Relaxed crystal structures

La2InTe (P4/mmm), relaxed in r2SCAN+rVV10:
{"group": "P4/mmm", "cell": {"a": 3.796, "c": 8.542}, "sites": [["La", "2h", 0.5, 0.5, 0.2585], ["In", "1a", 0, 0, 0], ["Te", "1b", 0, 0, 0.5]]}
